Relaxed structures: Pnma MoO3(100) on Pm-3m SrTiO3(110)

3 cells of MoO3(100) on 2 of SrTiO3(110), with [001] along [001]; the film is strained by +0.0% and −0.2% in the plane and +0.4% along its normal. The learned potential PET-MAD placed the film on the substrate, for up to three pairs of terminations. DFT then relaxed up to 6 Å on each side of the interface, with the rest of the substrate held and the rest of the film rigid, and the same atoms of each slab alone.

The strained slab of Pnma MoO3(100) alone (18 Mo and 54 O atoms), relaxed in r2SCAN+rVV10:
72
Lattice="3.902 0 0 0 11.0365 0 0 0 33.6" pbc="T T F"
O 3.867 3.216 6.912
O 3.867 6.894 6.912
O 3.866 10.573 6.912
Mo 3.7 3.216 8.569
Mo 3.7 6.894 8.569
Mo 3.7 10.573 8.569
O 1.965 3.217 8.789
O 1.965 6.895 8.789
O 1.965 10.574 8.789
O 0.096 1.377 9.107
O 0.096 5.056 9.107
O 0.096 8.735 9.107
O 0.096 3.215 10.937
O 0.096 6.894 10.937
O 0.095 10.573 10.937
O 2.126 1.375 11.25
O 2.126 5.054 11.25
O 2.126 8.733 11.25
Mo 0.396 1.375 11.471
Mo 0.396 5.054 11.471
Mo 0.396 8.733 11.471
O 0.229 1.377 13.133
O 0.229 5.056 13.133
O 0.229 8.735 13.133
O 2.187 3.205 13.752
O 2.187 6.884 13.752
O 2.187 10.563 13.752
Mo 2.345 3.226 15.418
Mo 2.345 6.905 15.418
Mo 2.345 10.584 15.418
O 0.17 3.27 15.648
O 0.17 6.949 15.648
O 0.17 10.628 15.648
O 2.048 1.403 15.955
O 2.048 5.082 15.955
O 2.048 8.761 15.955
O 2.046 3.242 17.773
O 2.046 6.921 17.773
O 2.046 10.6 17.773
O 0.018 1.383 18.088
O 0.018 5.062 18.088
O 0.018 8.74 18.088
Mo 1.747 1.411 18.312
Mo 1.747 5.089 18.312
Mo 1.747 8.768 18.312
O 1.903 1.423 19.979
O 1.903 5.102 19.979
O 1.903 8.781 19.979
O 3.857 3.253 20.573
O 3.857 6.932 20.573
O 3.857 10.611 20.573
Mo 3.699 3.253 22.238
Mo 3.699 6.932 22.238
Mo 3.699 10.611 22.238
O 1.97 3.252 22.47
O 1.97 6.931 22.47
O 1.97 10.61 22.47
O 0.094 1.413 22.769
O 0.094 5.092 22.769
O 0.094 8.77 22.769
O 0.078 3.252 24.605
O 0.078 6.93 24.605
O 0.078 10.609 24.605
O 2.108 1.412 24.934
O 2.108 5.091 24.934
O 2.108 8.77 24.934
Mo 0.373 1.409 25.151
Mo 0.373 5.088 25.151
Mo 0.373 8.767 25.151
O 0.203 1.412 26.807
O 0.203 5.09 26.807
O 0.203 8.769 26.807
